Relaxed point defects in YScIr3Al (R3m)

Each is one defect in a periodic cell, named by the atoms that it adds and removes. Nearby atoms may have rearranged, and its site needn't be the most stable one. Unless it was free, the lattice is the bulk crystal's, which may come from another functional.

One Y vacancy (Al8Ir24Sc8Y7), relaxed in r2SCAN:
47
Lattice="-5.5081 3.1801 7.8245 -5.5081 -3.1801 -7.8245 0 -6.3602 7.8245" pbc="T T T"
Ir -5.508 -4.719 -5.835
Ir -6.841 -2.411 -5.835
Ir -4.175 -2.411 -5.835
Al -5.508 -6.325 -3.921
Al -8.231 -1.608 -3.921
Al -2.785 -1.608 -3.921
Sc -5.508 -3.18 -2.476
Ir -5.508 -7.937 -1.949
Ir -9.627 -0.802 -1.949
Ir -1.389 -0.802 -1.949
Al -8.246 -4.761 0.018
Al -2.77 -4.761 0.018
Al -5.508 -0.018 0.018
Y -5.508 -6.189 0.498
Y -8.114 -1.676 0.498
Y -2.902 -1.676 0.498
Ir -8.268 -6.355 1.968
Ir -2.748 -6.355 1.968
Ir -9.638 -3.983 1.968
Ir -6.868 -3.965 2.039
Ir -4.148 -3.965 2.039
Ir -1.379 -3.983 1.968
Ir -5.508 -1.61 2.039
Ir -6.877 0.798 1.968
Ir -4.139 0.798 1.968
Sc -5.508 -6.531 3.548
Sc -8.41 -1.505 3.548
Sc -2.606 -1.505 3.548
Al -5.508 -3.18 3.977
Y -8.224 -4.748 4.452
Y -2.792 -4.748 4.452
Y -5.508 -0.044 4.452
Ir -6.901 -7.1 5.848
Ir -4.116 -7.1 5.848
Ir -9.599 -2.426 5.848
Ir -1.417 -2.426 5.848
Ir -8.206 -0.014 5.848
Ir -2.81 -0.014 5.848
Ir -5.508 -4.769 5.915
Ir -6.884 -2.386 5.915
Ir -4.132 -2.386 5.915
Sc -8.317 -4.802 7.543
Sc -2.7 -4.802 7.543
Sc -5.508 0.063 7.543
Y -5.508 -3.18 8.38
Sc -5.508 -3.18 11.441
Al -5.508 -3.18 15.63
